Relaxed structures: P-3m1 HfSe2(0001) on Fm-3m Ba2MgWO6(111)

9 cells of HfSe2(0001) on 4 of Ba2MgWO6(111), with [2-1-10] along [10-1]; the film is strained by +1.4% and +1.4% in the plane and −1.0% along its normal. The learned potential PET-MAD placed the film on the substrate, for up to three pairs of terminations. DFT then relaxed up to 6 Å on each side of the interface, with the rest of the substrate held and the rest of the film rigid, and the same atoms of each slab alone.

The interface (32 Ba, 36 Hf, 16 Mg, 96 O, 72 Se and 16 W atoms), relaxed in r2SCAN+rVV10:
268
Lattice="-11.4208 0 0 5.7104 -9.8907 0 0 0 56" pbc="T T F"
Mg -0.005 -6.597 7.19
Mg -2.86 -1.651 7.19
Ba -5.577 -9.816 7.836
O 2.851 -9.79 7.753
O -1.506 -7.465 7.81
O 1.514 -7.47 7.758
Ba -8.432 -4.87 7.836
O -0.004 -4.844 7.753
O -4.362 -2.52 7.81
O -1.342 -2.525 7.758
O 4.201 -7.463 7.909
O 1.346 -2.517 7.909
O -2.852 -9.802 7.97
O -4.202 -7.46 7.969
Ba -2.996 -5.028 7.957
O -5.707 -4.857 7.97
O -7.057 -2.514 7.969
Ba -5.851 -0.082 7.957
W 2.895 -8.22 8.922
W 0.04 -3.275 8.922
W -2.891 -8.264 8.972
W -5.747 -3.318 8.972
O 1.475 -9.043 10.035
O -1.38 -4.097 10.035
O 4.206 -9.068 10.052
O -4.229 -9.036 10.134
O -1.451 -9.007 10.116
O 2.819 -6.666 10.057
Ba -5.702 -6.59 10.115
O -2.813 -6.647 10.117
O -7.084 -4.091 10.134
O -4.306 -4.062 10.116
O 1.351 -4.123 10.052
O -5.668 -1.701 10.117
O -0.037 -1.72 10.057
Ba -8.557 -1.645 10.115
Ba -0.018 -6.606 10.273
Ba -2.873 -1.66 10.273
Mg -8.564 -4.945 11.324
Mg -2.856 -4.946 11.311
Mg -11.419 0 11.324
Mg -5.711 0 11.311
O -5.71 -8.17 12.548
Ba -2.855 -8.242 12.497
O 0 -8.17 12.548
Ba 2.855 -8.242 12.497
O -7.075 -5.806 12.548
O -4.346 -5.806 12.548
O -1.365 -5.806 12.548
O 1.365 -5.806 12.548
Ba -5.71 -3.297 12.497
Ba 0 -3.297 12.497
O -8.566 -3.224 12.548
O -2.855 -3.224 12.548
O -9.93 -0.861 12.548
O -7.201 -0.861 12.548
O -4.22 -0.861 12.548
O -1.49 -0.861 12.548
W -5.71 -6.594 13.663
W 0 -6.594 13.663
W -8.566 -1.649 13.663
W -2.855 -1.649 13.663
O -7.075 -7.382 14.777
O -4.346 -7.382 14.777
O -1.365 -7.382 14.777
O 1.365 -7.382 14.777
O -5.71 -5.018 14.777
O 0 -5.018 14.777
Ba -2.855 -4.945 14.828
Ba 2.855 -4.945 14.828
O -9.93 -2.436 14.777
O -7.201 -2.436 14.777
O -4.22 -2.436 14.777
O -1.49 -2.436 14.777
O -8.566 -0.072 14.777
O -2.855 -0.072 14.777
Ba -5.71 0 14.828
Ba 0 0 14.828
Mg -2.855 -8.242 15.994
Mg 2.855 -8.242 15.994
Mg -5.71 -3.297 15.994
Mg 0 -3.297 15.994
O -4.346 -9.103 17.211
O -1.365 -9.103 17.211
O 1.365 -9.103 17.211
O 4.346 -9.103 17.211
Ba -5.71 -6.594 17.16
Ba 0 -6.594 17.16
O -2.855 -6.521 17.211
O 2.855 -6.521 17.211
O -7.201 -4.157 17.211
O -4.22 -4.157 17.211
O -1.49 -4.157 17.211
O 1.49 -4.157 17.211
Ba -8.566 -1.649 17.16
O -5.71 -1.576 17.211
Ba -2.855 -1.649 17.16
O 0 -1.576 17.211
W -2.855 -4.945 18.325
W 2.855 -4.945 18.325
W -5.71 0 18.325
W 0 0 18.325
O -5.71 -8.315 19.44
O 0 -8.315 19.44
O -7.201 -5.733 19.44
O -4.22 -5.733 19.44
O -1.49 -5.733 19.44
O 1.49 -5.733 19.44
O -8.566 -3.369 19.44
O -2.855 -3.369 19.44
O -10.056 -0.788 19.44
O -7.075 -0.788 19.44
O -4.346 -0.788 19.44
O -1.365 -0.788 19.44
Ba -2.855 -8.242 19.491
Ba 2.855 -8.242 19.491
Ba -5.71 -3.297 19.491
Ba 0 -3.297 19.491
Mg -5.714 -6.593 20.673
Mg -0.001 -6.596 20.673
Mg -8.567 -1.65 20.659
Mg -2.86 -1.648 20.667
Ba -2.851 -4.938 21.744
Ba 0.01 -9.886 21.762
O -0.024 -4.891 21.848
O -1.389 -2.523 21.838
O 1.375 -2.509 21.849
Ba 5.702 -9.887 21.867
O -2.834 -9.817 21.911
O 2.824 -9.832 21.863
O 1.457 -7.469 21.876
O -4.212 -7.427 21.924
O -1.477 -7.442 21.931
O 4.224 -7.444 21.877
O -5.685 -4.875 21.935
Ba 2.855 -4.95 21.877
O -7.066 -2.484 21.924
O -4.331 -2.502 21.928
W 2.876 -8.224 23.049
W 0.024 -3.285 23.015
W -2.884 -8.259 23.065
W -5.745 -3.308 23.081
O 4.189 -9.036 24.044
Ba 0.103 -6.527 24.048
O 1.325 -4.087 24.035
O -0.022 -1.741 24.014
Ba -2.745 -1.586 24.016
O -4.194 -9.019 24.086
O 1.476 -9.046 24.138
Ba -5.813 -6.667 24.148
O 2.834 -6.694 24.063
O -7.051 -4.061 24.102
O -1.39 -4.089 24.083
Ba -8.684 -1.699 24.097
O -1.49 -9.037 24.168
O -2.852 -6.672 24.185
O -4.344 -4.066 24.192
O -5.705 -1.707 24.176
Mg -0.003 -9.882 24.948
Mg -2.85 -4.941 24.891
Se 3.739 -8.196 27.242
Se 1.851 -4.893 27.246
Se -0.059 -1.605 27.244
Se -3.828 -8.17 27.277
Se -0.055 -8.199 27.313
Se -5.731 -4.864 27.303
Se -7.618 -1.58 27.334
Se -3.878 -1.601 27.326
Se -1.95 -4.893 27.37
Hf -5.754 -9.278 28.749
Hf -7.664 -5.992 28.766
Hf -9.585 -2.698 28.787
Hf -1.995 -9.275 28.89
Hf 1.89 -9.274 28.852
Hf -3.897 -6.024 28.897
Hf 0.008 -5.981 28.854
Hf -5.761 -2.713 28.913
Hf -1.928 -2.64 28.858
Se -5.802 -7.11 30.361
Se -1.934 -7.072 30.386
Se 1.872 -7.082 30.369
Se -7.697 -3.806 30.353
Se -3.835 -3.786 30.392
Se -0.047 -3.787 30.362
Se -9.603 -0.504 30.351
Se -5.755 -0.475 30.38
Se -1.932 -0.467 30.37
Se -3.864 -8.181 33.465
Se -0.057 -8.181 33.465
Se 3.75 -8.181 33.465
Se -5.768 -4.885 33.465
Se -1.961 -4.885 33.465
Se 1.846 -4.885 33.465
Se -7.671 -1.588 33.465
Se -3.864 -1.588 33.465
Se -0.057 -1.588 33.465
Hf -5.766 -9.276 34.997
Hf -1.959 -9.276 34.997
Hf 1.848 -9.276 34.997
Hf -7.67 -5.979 34.997
Hf -3.863 -5.979 34.997
Hf -0.056 -5.979 34.997
Hf -9.573 -2.683 34.997
Hf -5.766 -2.683 34.997
Hf -1.959 -2.683 34.997
Se -5.767 -7.078 36.527
Se -1.96 -7.078 36.527
Se 1.847 -7.078 36.527
Se -7.67 -3.781 36.527
Se -3.863 -3.781 36.527
Se -0.056 -3.781 36.527
Se -9.574 -0.484 36.527
Se -5.767 -0.484 36.527
Se -1.96 -0.484 36.527
Se -3.864 -8.181 39.591
Se -0.057 -8.181 39.591
Se 3.75 -8.181 39.591
Se -5.768 -4.885 39.591
Se -1.961 -4.885 39.591
Se 1.846 -4.885 39.591
Se -7.671 -1.588 39.591
Se -3.864 -1.588 39.591
Se -0.057 -1.588 39.591
Hf -5.766 -9.276 41.123
Hf -1.959 -9.276 41.123
Hf 1.848 -9.276 41.123
Hf -7.67 -5.979 41.123
Hf -3.863 -5.979 41.123
Hf -0.056 -5.979 41.123
Hf -9.573 -2.683 41.123
Hf -5.766 -2.683 41.123
Hf -1.959 -2.683 41.123
Se -5.767 -7.078 42.653
Se -1.96 -7.078 42.653
Se 1.847 -7.078 42.653
Se -7.67 -3.781 42.653
Se -3.863 -3.781 42.653
Se -0.056 -3.781 42.653
Se -9.574 -0.484 42.653
Se -5.767 -0.484 42.653
Se -1.96 -0.484 42.653
Se -3.871 -8.175 45.753
Se -0.064 -8.175 45.753
Se 3.743 -8.175 45.753
Se -5.774 -4.878 45.753
Se -1.967 -4.878 45.753
Se 1.84 -4.878 45.753
Se -7.678 -1.581 45.753
Se -3.871 -1.581 45.753
Se -0.064 -1.581 45.753
Hf -5.775 -9.277 47.282
Hf -1.968 -9.277 47.282
Hf 1.839 -9.277 47.282
Hf -7.679 -5.98 47.282
Hf -3.872 -5.98 47.282
Hf -0.065 -5.98 47.282
Hf -9.582 -2.683 47.282
Hf -5.775 -2.683 47.282
Hf -1.968 -2.683 47.282
Se -5.773 -7.075 48.811
Se -1.966 -7.075 48.811
Se 1.841 -7.075 48.811
Se -7.676 -3.778 48.811
Se -3.869 -3.778 48.811
Se -0.062 -3.778 48.811
Se -9.58 -0.481 48.811
Se -5.773 -0.481 48.811
Se -1.966 -0.481 48.811

The strained slab of P-3m1 HfSe2(0001) alone (36 Hf and 72 Se atoms), relaxed in r2SCAN+rVV10:
108
Lattice="-11.4208 0 0 5.7104 -9.8907 0 0 0 34.56" pbc="T T F"
Se -3.865 -8.177 6.516
Se -0.058 -8.176 6.516
Se 3.749 -8.177 6.516
Se -5.769 -4.88 6.516
Se -1.961 -4.88 6.516
Se 1.845 -4.88 6.516
Se -7.672 -1.583 6.516
Se -3.865 -1.583 6.516
Se -0.058 -1.583 6.516
Hf -5.769 -9.276 8.051
Hf -1.962 -9.276 8.051
Hf 1.845 -9.276 8.051
Hf -7.673 -5.979 8.051
Hf -3.866 -5.979 8.051
Hf -0.059 -5.979 8.053
Hf -9.576 -2.682 8.052
Hf -5.769 -2.682 8.052
Hf -1.962 -2.682 8.051
Se -5.769 -7.077 9.586
Se -1.962 -7.077 9.587
Se 1.845 -7.077 9.587
Se -7.672 -3.78 9.587
Se -3.865 -3.78 9.587
Se -0.059 -3.78 9.587
Se -9.576 -0.483 9.587
Se -5.769 -0.483 9.587
Se -1.962 -0.483 9.586
Se -3.862 -8.175 12.69
Se -0.055 -8.175 12.69
Se 3.752 -8.175 12.69
Se -5.765 -4.878 12.69
Se -1.959 -4.878 12.69
Se 1.849 -4.878 12.69
Se -7.669 -1.581 12.69
Se -3.862 -1.581 12.69
Se -0.055 -1.581 12.69
Hf -5.764 -9.27 14.222
Hf -1.957 -9.27 14.222
Hf 1.85 -9.27 14.222
Hf -7.667 -5.973 14.222
Hf -3.861 -5.973 14.222
Hf -0.054 -5.973 14.222
Hf -9.571 -2.676 14.222
Hf -5.764 -2.676 14.222
Hf -1.957 -2.676 14.222
Se -5.765 -7.072 15.752
Se -1.958 -7.072 15.752
Se 1.849 -7.072 15.752
Se -7.668 -3.775 15.752
Se -3.861 -3.775 15.752
Se -0.054 -3.775 15.752
Se -9.572 -0.478 15.752
Se -5.765 -0.478 15.752
Se -1.958 -0.478 15.752
Se -3.862 -8.175 18.816
Se -0.055 -8.175 18.816
Se 3.752 -8.175 18.816
Se -5.765 -4.878 18.816
Se -1.959 -4.878 18.816
Se 1.849 -4.878 18.816
Se -7.669 -1.581 18.816
Se -3.862 -1.581 18.816
Se -0.055 -1.581 18.816
Hf -5.764 -9.27 20.348
Hf -1.957 -9.27 20.348
Hf 1.85 -9.27 20.348
Hf -7.667 -5.973 20.348
Hf -3.861 -5.973 20.348
Hf -0.054 -5.973 20.348
Hf -9.571 -2.676 20.348
Hf -5.764 -2.676 20.348
Hf -1.957 -2.676 20.348
Se -5.765 -7.072 21.878
Se -1.958 -7.072 21.878
Se 1.849 -7.072 21.878
Se -7.668 -3.775 21.878
Se -3.861 -3.775 21.878
Se -0.054 -3.775 21.878
Se -9.572 -0.478 21.878
Se -5.765 -0.478 21.878
Se -1.958 -0.478 21.878
Se -3.868 -8.168 24.978
Se -0.062 -8.168 24.978
Se 3.745 -8.168 24.978
Se -5.772 -4.872 24.978
Se -1.965 -4.872 24.978
Se 1.842 -4.872 24.978
Se -7.675 -1.575 24.978
Se -3.868 -1.575 24.978
Se -0.062 -1.575 24.978
Hf -5.773 -9.271 26.507
Hf -1.966 -9.271 26.507
Hf 1.841 -9.271 26.507
Hf -7.677 -5.974 26.507
Hf -3.87 -5.974 26.507
Hf -0.063 -5.974 26.507
Hf -9.58 -2.677 26.507
Hf -5.773 -2.677 26.507
Hf -1.966 -2.677 26.507
Se -5.771 -7.068 28.035
Se -1.964 -7.068 28.035
Se 1.843 -7.068 28.035
Se -7.674 -3.771 28.035
Se -3.867 -3.771 28.035
Se -0.06 -3.771 28.035
Se -9.578 -0.474 28.035
Se -5.771 -0.474 28.035
Se -1.964 -0.474 28.035
